Relaxed surfaces of Ca3Cu3Ga8 (Immm)

Miller indices refer to the conventional cell with roughly a = 4.2 Å, b = 9.8 Å, c = 12.7 Å. A slab's termination, or an adsorbate's site, needn't be the most stable one. Unless it was free, the lattice is the bulk crystal's, which may come from another functional.

A (001) slab (6 Ca, 6 Cu and 16 Ga atoms), relaxed in r2SCAN:
28
Lattice="4.2156 0 0 0 9.6652 0 0 0 25.8773" pbc="T T F"
Ca 0 0 7.508
Ga 0 3.549 7.984
Ga 0 6.116 7.984
Ga 2.108 2.084 8.321
Ga 2.108 7.581 8.321
Cu 2.108 0 9.774
Cu 0 1.964 9.923
Ca 2.108 4.833 9.879
Cu 0 7.701 9.923
Ga 2.108 2.048 11.371
Ga 2.108 7.617 11.371
Ga 0 3.518 11.886
Ga 0 6.147 11.886
Ca 0 0 12.226
Ca 2.108 4.833 13.651
Ga 2.108 1.315 13.991
Ga 2.108 8.35 13.991
Ga 0 2.784 14.507
Ga 0 6.881 14.507
Ca 0 0 15.999
Cu 2.108 2.869 15.955
Cu 2.108 6.797 15.955
Cu 0 4.833 16.103
Ga 0 2.749 17.556
Ga 0 6.917 17.556
Ga 2.108 1.284 17.894
Ga 2.108 8.382 17.894
Ca 2.108 4.833 18.369

A (100) slab (15 Ca, 15 Cu and 40 Ga atoms), relaxed in r2SCAN:
70
Lattice="9.6652 0 0 0 12.2279 0 0 0 23.4513" pbc="T T F"
Ga 3.423 3.967 7.263
Ga 6.243 3.967 7.263
Ga 3.423 8.261 7.263
Ga 6.243 8.261 7.263
Ca 0 0 7.417
Ga 2.794 1.355 7.406
Ga 6.871 1.355 7.406
Ca 0 3.905 7.398
Ca 0 8.323 7.398
Ga 2.794 10.873 7.406
Ga 6.871 10.873 7.406
Cu 2.249 6.114 7.712
Cu 7.416 6.114 7.712
Cu 4.833 0 7.969
Ca 4.833 6.114 9.399
Ga 1.338 1.982 9.501
Ga 8.327 1.982 9.501
Ga 1.338 10.246 9.501
Ga 8.327 10.246 9.501
Ca 4.833 2.414 9.632
Ga 2.057 4.551 9.616
Ga 7.608 4.551 9.616
Ga 2.057 7.676 9.616
Ga 7.608 7.676 9.616
Ca 4.833 9.814 9.632
Cu 2.903 0 9.763
Cu 6.762 0 9.763
Cu 0 6.114 9.765
Ca 0 0 11.726
Cu 4.833 0 11.726
Ga 2.737 1.621 11.726
Ga 6.928 1.621 11.726
Ca 0 3.68 11.726
Ga 3.51 4.222 11.726
Ga 6.155 4.222 11.726
Cu 1.816 6.114 11.726
Cu 7.849 6.114 11.726
Ga 3.51 8.006 11.726
Ga 6.155 8.006 11.726
Ca 0 8.548 11.726
Ga 2.737 10.607 11.726
Ga 6.928 10.607 11.726
Cu 2.903 0 13.688
Cu 6.762 0 13.688
Cu 0 6.114 13.686
Ca 4.833 2.414 13.82
Ga 2.057 4.551 13.835
Ga 7.608 4.551 13.835
Ga 2.057 7.676 13.835
Ga 7.608 7.676 13.835
Ca 4.833 9.814 13.82
Ga 1.338 1.982 13.951
Ga 8.327 1.982 13.951
Ga 1.338 10.246 13.951
Ga 8.327 10.246 13.951
Ca 4.833 6.114 14.052
Cu 4.833 0 15.483
Cu 2.249 6.114 15.739
Cu 7.416 6.114 15.739
Ca 0 0 16.035
Ga 2.794 1.355 16.045
Ga 6.871 1.355 16.045
Ga 2.794 10.873 16.045
Ga 6.871 10.873 16.045
Ca 0 3.905 16.054
Ca 0 8.323 16.054
Ga 3.423 3.967 16.189
Ga 6.243 3.967 16.189
Ga 3.423 8.261 16.189
Ga 6.243 8.261 16.189

A (011) slab (6 Ca, 6 Cu and 16 Ga atoms), relaxed in r2SCAN with the first 10 atoms held:
28
Lattice="4.2156 0 0 2.1078 7.7932 0 0 0 29.1552" pbc="T T F"
Ga 2.108 1.239 12.66
Ca 4.216 3.6 12.837
Ga 2.108 5.96 13.014
Ga 4.216 0.664 14.063
Cu 2.108 1.789 15.127
Ga 2.108 4.317 15.093
Ca 4.216 6.536 15.157
Ga 4.216 3.085 15.976
Cu 4.216 0.603 16.628
Ga 2.108 5.914 17.28
Ga 4.214 2.16 7.538
Ca 2.106 4.379 7.545
Ga 2.106 0.937 8.194
Cu 2.106 7.364 8.18
Cu 4.214 6.398 9.105
Ga 4.214 4.034 9.699
Cu 2.106 5.456 10.443
Ga 2.105 2.853 10.511
Ca 4.214 0.673 10.63
Ga 4.215 6.507 11.649
Ca 2.107 2.479 18.038
Cu 4.216 7.239 18.069
Ga 4.215 4.715 18.222
Ga 4.217 0.485 19.207
Ga 4.213 3.048 20.303
Ca 2.106 5.295 20.646
Ga 4.216 7.466 20.671
Ga 2.104 2.093 21.2

A (123) slab (15 Ca, 15 Cu and 40 Ga atoms), relaxed in r2SCAN:
70
Lattice="8.0732 0 0 -3.5842 12.3148 0 0 0 26.5104" pbc="T T F"
Ga 0.379 8.483 7.602
Ga 0.035 0.088 7.692
Ga 0.575 10.945 7.759
Ca -0.524 5.531 7.905
Ga 2.877 4.492 8.144
Ca 3.309 9.577 8.072
Cu 5.825 0.393 8.205
Ca 2.85 1.422 8.164
Ga 7.287 2.448 8.276
Cu 5.185 3.703 8.545
Cu 4.607 6.187 8.708
Ga -2.003 8.133 8.662
Ga -1.831 10.754 8.731
Ga 2.102 6.789 8.812
Ga 1.155 3.322 9.887
Ga 1.536 11.462 10.133
Ga 5.192 1.789 10.229
Cu 6.87 3.909 10.547
Ga 3.829 7.626 10.593
Ca 0.453 8.733 10.635
Ca -0.062 0.476 10.751
Ga 0.574 5.709 10.817
Cu -1.811 6.607 10.771
Cu -2.524 9.514 10.884
Ca 3.882 4.524 11.044
Ga -0.871 11.421 11.201
Ga 2.742 1.714 11.344
Ga 3.157 9.959 11.471
Ga 6.242 2.454 12.486
Ga 2.273 6.568 12.572
Ga 6.299 5.073 12.83
Cu -0.132 7.026 13.09
Ga -3.128 10.821 13.084
Ca 1.532 11.987 13.109
Ca 1.014 3.718 13.255
Cu -0.778 9.875 13.255
Cu 2.161 0.41 13.42
Ca 4.986 7.764 13.401
Ga 1.573 8.929 13.426
Ga 3.803 2.363 13.681
Ga -0.245 0.868 13.939
Ga 3.859 4.981 14.024
Ga 3.36 9.792 15.04
Ga -0.714 5.722 15.166
Ga -0.685 8.329 15.31
Ca 6.219 2.912 15.466
Cu 0.968 10.237 15.626
Cu 3.839 0.828 15.739
Ga 1.454 1.726 15.693
Ca 2.091 6.96 15.759
Ca -2.008 11.018 15.875
Ga 2.688 12.124 15.917
Cu 3.232 3.527 15.963
Ga 4.91 5.647 16.281
Ga 4.982 8.288 16.377
Ga 0.873 4.114 16.624
Ga -0.074 0.647 17.699
Cu 5.495 1.248 17.802
Ga 0.276 8.997 17.779
Ga 0.447 11.618 17.848
Cu 4.916 3.733 17.966
Ga 2.815 4.988 18.234
Ca -0.821 6.013 18.346
Cu 4.276 7.043 18.305
Ga -0.849 2.944 18.367
Ca 3.208 10.173 18.438
Ca 2.552 1.905 18.605
Ga 1.993 7.348 18.819
Ga -2.131 8.805 18.751
Ga -1.935 11.267 18.909

A (130) slab (15 Ca, 15 Cu and 40 Ga atoms), relaxed in r2SCAN with the first 23 atoms held:
70
Lattice="10.0359 0 0 2.5867 9.6969 0 0 0 27.5788" pbc="T T F"
Ga 9.195 4.59 11.577
Ga 6.805 7.702 11.577
Ga 6.91 3.363 11.699
Ga 5.031 5.81 11.699
Cu 0.078 0.06 12.389
Cu 2.327 1.788 12.63
Cu 4.576 3.516 12.87
Ga 7.78 0.212 13.56
Ga 2.21 7.462 13.56
Ga 10.471 5.571 13.682
Ga 8.081 8.682 13.682
Ca 9.59 2.648 13.909
Ca 7.31 5.616 13.909
Ca 5.03 8.583 13.909
Ga 6.539 2.55 14.137
Ga 4.149 5.661 14.137
Ga 4.254 1.323 14.259
Ga 2.375 3.769 14.259
Cu 10.044 7.716 14.949
Cu 12.293 9.444 15.189
Cu 1.92 1.475 15.429
Ga 9.59 5.422 16.12
Ga 7.71 7.868 16.12
Cu 9.997 7.68 8.271
Ga 2.937 0.199 8.36
Ga 0.949 2.786 8.36
Cu 8.056 6.189 8.424
Ga 4.808 1.982 8.508
Ga 3.154 4.134 8.508
Ca 12.535 9.629 8.576
Ca 7.781 3.152 8.673
Ca 5.051 6.706 8.673
Ga 6.923 0.287 8.8
Ga 2.062 6.616 8.8
Ga 10.059 5.144 9.096
Ga 7.562 8.393 9.096
Cu 2.785 2.139 10.085
Cu 4.943 3.797 10.23
Cu 7.165 5.505 10.534
Ga 10.47 2.234 10.946
Ga 4.857 9.54 10.946
Ga 8.174 1.064 11.067
Ga 3.135 7.624 11.067
Ca 9.964 7.655 11.232
Ca 5.131 0.903 11.398
Ca 2.195 4.725 11.398
Ga 7.852 3.481 16.291
Ga 5.387 6.69 16.291
Ca 6.949 0.609 16.462
Ca 4.611 3.543 16.484
Ca 2.379 6.558 16.462
Ga 3.917 0.493 16.776
Ga 9.814 1.715 16.827
Ga 1.486 3.657 16.776
Ga 4.186 9.04 16.827
Cu 7.325 5.627 17.401
Cu 9.674 7.432 17.598
Cu 12.002 9.22 17.987
Ga 6.858 3.405 18.703
Ga 5.058 5.749 18.703
Ga 5.255 1.293 19.11
Ca 9.647 4.631 19.116
Ga 2.604 4.744 19.11
Ca 6.961 8.127 19.116
Ca 2.01 1.544 19.2
Ga 8.749 1.675 19.289
Ga 3.873 8.021 19.289
Ga 11.446 7.155 19.358
Ga 9.864 9.215 19.358
Cu 4.563 3.505 19.57

A (012) slab (12 Ca, 12 Cu and 32 Ga atoms), relaxed in r2SCAN with the first 24 atoms held:
56
Lattice="4.2156 0 0 0 22.8732 0 0 0 24.8158" pbc="T T F"
Ca 0 19.241 10.537
Ga 2.108 6.466 10.899
Ga 2.108 17.065 10.933
Ga 0 22.769 10.909
Cu 0 2.453 11.116
Ca 2.108 13.889 11.116
Ga 0 5.01 11.324
Ga 2.108 10.714 11.3
Ga 2.108 21.313 11.334
Ca 0 8.538 11.695
Cu 2.108 0.836 12.139
Ga 0 16.058 12.066
Cu 0 11.422 12.677
Ga 2.108 19.074 12.75
Ca 2.108 3.721 13.121
Ga 0 1.545 13.516
Ga 2.108 7.248 13.492
Ga 0 13.818 13.482
Cu 2.108 9.805 13.7
Ca 0 21.242 13.7
Ga 0 5.792 13.917
Ga 2.108 12.363 13.907
Ga 0 18.066 13.883
Ca 2.108 15.89 14.279
Ga 2.108 4.574 7.82
Ca 2.108 11.835 7.87
Cu 0 18.963 7.94
Ca 0 6.668 8.313
Ga 2.108 15.402 8.349
Ga 0 21.721 8.349
Ga 2.108 20.338 8.441
Ga 0 13.986 8.524
Ga 0 9.727 8.552
Cu 2.108 17.838 8.602
Ga 0 3.492 8.872
Ca 2.108 1.083 8.961
Cu 0 16.46 9.337
Ga 2.108 8.688 9.43
Ga 0 11.823 10.144
Cu 2.108 3.947 10.256
Cu 0 8.311 14.559
Ga 2.108 0.435 14.672
Ga 0 3.571 15.386
Cu 2.108 18.671 15.479
Ga 2.108 8.766 15.944
Ca 0 11.176 15.855
Cu 0 17.293 16.214
Ga 2.108 2.532 16.264
Ga 2.108 21.146 16.292
Ga 0 14.793 16.375
Ca 2.108 5.591 16.503
Ga 2.108 13.411 16.467
Ga 0 19.73 16.467
Ca 0 0.423 16.945
Cu 2.108 16.168 16.876
Ga 0 7.684 16.996

A (013) slab (9 Ca, 9 Cu and 24 Ga atoms), relaxed in r2SCAN with the first 18 atoms held:
42
Lattice="4.2156 0 0 2.1078 15.7342 0 0 0 26.4451" pbc="T T F"
Ga 2.108 13.198 11.125
Ga 2.108 2.768 11.266
Ga 4.216 11.693 11.305
Cu 2.108 7.442 11.424
Ga 4.216 1.589 12.218
Ca 4.216 15.111 12.251
Ca 4.216 4.751 12.558
Ga 4.216 7.914 12.899
Ca 2.108 10.126 12.866
Cu 2.108 2.061 13.693
Ga 2.108 13.544 13.811
Ga 2.108 6.735 13.851
Ga 4.216 12.039 13.992
Cu 4.216 0.299 14.436
Ga 2.108 4.293 14.881
Ga 4.216 9.597 15.021
Ga 4.216 2.787 15.061
Cu 4.216 14.27 15.179
Ga 2.108 11.769 7.765
Ca 2.108 8.257 8.508
Ga 4.215 10.53 8.626
Ca 4.216 13.758 8.626
Ca 4.216 3.249 9.053
Ga 2.108 1.047 9.258
Ga 4.215 6.642 9.987
Ga 2.108 15.639 10.029
Ga 2.107 5.237 10.136
Cu 2.108 10.843 10.092
Cu 4.215 9.09 10.684
Ca 4.215 6.265 15.828
Ga 2.107 8.5 15.884
Ca 2.108 11.597 16.314
Ga 2.107 14.732 16.598
Ca 2.108 1.319 16.827
Ga 4.215 13.499 17.54
Cu 4.216 8.647 17.638
Ga 4.215 3.442 17.717
Ga 2.108 4.809 17.743
Cu 2.108 7.271 18.053
Cu 4.216 6.031 18.458
Ga 4.216 11.081 18.498
Ga 2.108 9.613 18.706

A (121) slab (12 Ca, 12 Cu and 32 Ga atoms), relaxed in r2SCAN:
56
Lattice="8.0732 0 0 0.0864 10.0356 0 0 0 27.6291" pbc="T T F"
Ga 1.274 1.767 7.773
Ga 0.202 4.033 8.008
Ca 0.981 7.239 8.296
Ga 7.619 0.161 8.434
Ga 6.283 2.339 8.788
Ca 5.817 5.406 9.036
Ga 6.231 8.314 9.174
Cu 3.806 8.132 9.342
Cu 2.036 0.205 9.524
Ga 4.619 0.328 9.742
Ca 3.268 3.004 9.94
Cu 0.489 2.284 10.152
Ga 3.085 6.011 10.268
Ga 0.692 4.766 10.537
Ga 7.648 7.08 11.008
Ga 1.939 8.262 10.986
Ga 6.461 3.026 11.34
Ca 7.495 0.07 11.486
Cu 2.235 0.919 11.961
Ga 4.666 4.794 12.011
Ca 4.822 7.964 12.217
Ga 4.75 1.101 12.366
Cu 0.712 3.042 12.514
Cu 7.113 5.201 12.597
Ga 3.148 2.95 13.206
Ca 1.999 5.776 13.196
Ga 2.039 8.865 13.442
Ga 7.651 7.58 13.566
Ga 0.704 1.044 14.063
Ga 6.403 9.795 14.187
Ca 6.357 2.848 14.433
Ga 5.208 5.675 14.423
Cu 1.242 3.424 15.032
Cu 7.644 5.583 15.115
Ga 3.606 7.523 15.264
Ca 3.534 0.66 15.412
Ga 3.689 3.831 15.618
Cu 6.12 7.705 15.668
Ca 0.86 8.554 16.143
Ga 1.895 5.599 16.289
Ga 6.417 0.363 16.643
Ga 0.707 1.544 16.621
Ga 7.664 3.859 17.092
Ga 5.27 2.614 17.361
Cu 7.867 6.341 17.477
Ca 5.087 5.621 17.689
Ga 3.737 8.297 17.887
Cu 6.32 8.42 18.105
Cu 4.55 0.493 18.287
Ga 2.125 0.311 18.455
Ca 2.539 3.219 18.593
Ga 2.073 6.286 18.841
Ga 0.736 8.464 19.195
Ca 7.375 1.386 19.333
Ga 0.08 4.591 19.621
Ga 7.082 6.858 19.857

A (130) slab (30 Ca, 30 Cu and 80 Ga atoms), relaxed in r2SCAN:
140
Lattice="10.0359 0 0 4.8626 19.3937 0 0 0 27.8189" pbc="T T F"
Cu 7.41 1.944 8.233
Cu 4.939 11.81 8.22
Ga 6.067 16.92 8.233
Ga 10.777 5.547 8.494
Ga 2.229 7.665 8.508
Ga 10.583 9.831 8.451
Ga 5.31 14.444 8.52
Ga 7.905 19.243 8.482
Ca 9.915 0.186 8.609
Ga 4.444 9.427 8.642
Ca 7.512 9.65 8.571
Ga 8.053 15.216 8.557
Ga 9.686 17.283 8.58
Ca 2.404 2.967 8.723
Ga 9.363 3.281 8.686
Ga 8.198 6.225 8.687
Ca 5.051 6.534 8.656
Ga 7.135 12.679 8.688
Ca 10.129 12.883 8.695
Ga 11.695 19.09 8.74
Ca 12.733 16.257 8.774
Ga 12.652 11.136 8.99
Ga 5.094 1.619 9.115
Ga 6.833 4.126 9.069
Cu 13.361 13.398 9.177
Cu 9.984 7.715 9.519
Cu 2.51 5.781 10.227
Cu 7.716 17.233 10.202
Cu 4.709 4.082 10.434
Cu 9.808 15.59 10.428
Cu 11.837 14.023 10.809
Ga 5.569 8.617 10.939
Ga 5.32 17.182 10.892
Ga 2.221 0.161 10.984
Ga 10.526 2.155 11.014
Ga 7.929 7.522 11.021
Ga 9.676 9.755 11.031
Ga 8.025 11.748 10.963
Ga 13.016 18.383 11.004
Ca 4.859 11.695 11.213
Ca 7.384 2.032 11.319
Ca 2.48 8.692 11.33
Ga 4.061 14.808 11.344
Ca 9.746 5.086 11.401
Ga 11.672 11.618 11.432
Ca 7.079 14.669 11.419
Ca 9.981 18.493 11.435
Ga 4.205 1.928 11.544
Ga 6.701 5.152 11.508
Ga 2.466 3.806 11.73
Ga 4.419 6.344 11.705
Ga 9.78 13.438 11.848
Ga 11.86 16.181 11.847
Cu 7.448 9.689 12.303
Cu 4.88 19.391 12.262
Cu 7.188 17.589 12.744
Cu 9.711 7.979 12.831
Cu 2.096 6.086 12.989
Cu 9.436 15.902 12.99
Ga 5.195 9.448 13.441
Ga 9.649 2.222 13.502
Ga 7.102 11.946 13.479
Ga 12.638 19.189 13.524
Ga 7.928 4.17 13.647
Ga 2.926 10.682 13.559
Ga 5.268 13.794 13.558
Ga 5.463 1 13.688
Ca 2.42 1.094 13.902
Ca 4.724 4.081 13.909
Ca 7.027 7.068 13.917
Ca 12.173 13.778 13.909
Ca 4.418 16.746 13.859
Ca 9.892 10.81 13.96
Ga 3.984 7.162 14.131
Ga 1.519 3.992 14.172
Ga 9.834 5.94 14.317
Ga 11.708 8.366 14.295
Ga 9.042 13.762 14.261
Ga 7.208 15.61 14.34
Ga 11.384 16.874 14.26
Ga 9.115 18.108 14.378
Cu 7.351 2.076 14.83
Cu 4.874 11.654 14.829
Cu 9.772 0.183 14.988
Cu 7.121 9.967 15.075
Cu 6.862 17.866 15.516
Cu 9.43 8.165 15.557
Ga 12.485 11.375 15.972
Ga 4.53 14.118 15.971
Ga 5.029 1.819 16.114
Ga 6.981 4.356 16.089
Ga 2.746 3.01 16.311
Ga 5.242 6.234 16.275
Ca 9.737 3.076 16.418
Ca 4.329 9.062 16.383
Ca 7.231 12.887 16.4
Ga 12.674 15.938 16.387
Ca 2.063 6.13 16.499
Ga 10.248 12.747 16.475
Ca 11.83 18.864 16.489
Ca 9.451 15.861 16.606
Ga 1.518 0.64 16.798
Ga 8.957 6.007 16.805
Ga 7.226 8.001 16.835
Ga 11.33 9.172 16.815
Ga 4.634 17.801 16.788
Ga 8.99 10.374 16.927
Ga 6.285 15.808 16.856
Ga 8.74 18.939 16.88
Cu 12.509 13.532 17.01
Cu 4.738 4.08 17.385
Cu 4.502 11.966 17.391
Cu 6.937 2.381 17.592
Cu 6.594 10.323 17.617
Cu 9.499 0.447 18.3
Cu 10.985 14.158 18.642
Ga 4.353 6.543 18.704
Ga 2.614 4.036 18.75
Ga 11.693 16.42 18.829
Ca 11.613 11.299 19.045
Ga 1.249 1.938 19.132
Ga 10.12 4.882 19.133
Ca 7.043 5.195 19.096
Ga 2.615 8.466 19.079
Ca 4.181 14.673 19.124
Ga 7.175 14.877 19.131
Ca 4.396 1.628 19.163
Ca 9.568 7.976 19.21
Ga 4.624 10.273 19.239
Ca 6.798 17.906 19.248
Ga 9.865 18.129 19.177
Ga 7.218 0.497 19.311
Ga 8.706 2.615 19.325
Ga 6.404 8.313 19.337
Ga 6.257 12.339 19.261
Ga 9 13.112 19.299
Ga 13.763 17.725 19.368
Cu 2.037 6.218 19.586
Ga 8.242 10.636 19.586
Cu 9.371 15.746 19.599
